Relaxed surfaces of SrMnSn (P4/nmm)

Miller indices refer to the conventional cell with roughly a = 4.7 Å, c = 7.8 Å. A slab's termination, or an adsorbate's site, needn't be the most stable one. Unless it was free, the lattice is the bulk crystal's, which may come from another functional.

A (001) slab (4 Mn, 4 Sn and 4 Sr atoms), relaxed in r2SCAN:
12
Lattice="4.675 0 0 0 4.675 0 0 0 28.1192" pbc="T T F"
Sr 1.169 1.169 7.765
Sn 3.506 3.506 8.59
Mn 3.506 1.169 10.217
Mn 1.169 3.506 10.217
Sn 1.169 1.169 11.834
Sr 3.506 3.506 12.715
Sr 1.169 1.169 15.405
Sn 3.506 3.506 16.285
Mn 3.506 1.169 17.902
Mn 1.169 3.506 17.902
Sn 1.169 1.169 19.529
Sr 3.506 3.506 20.354
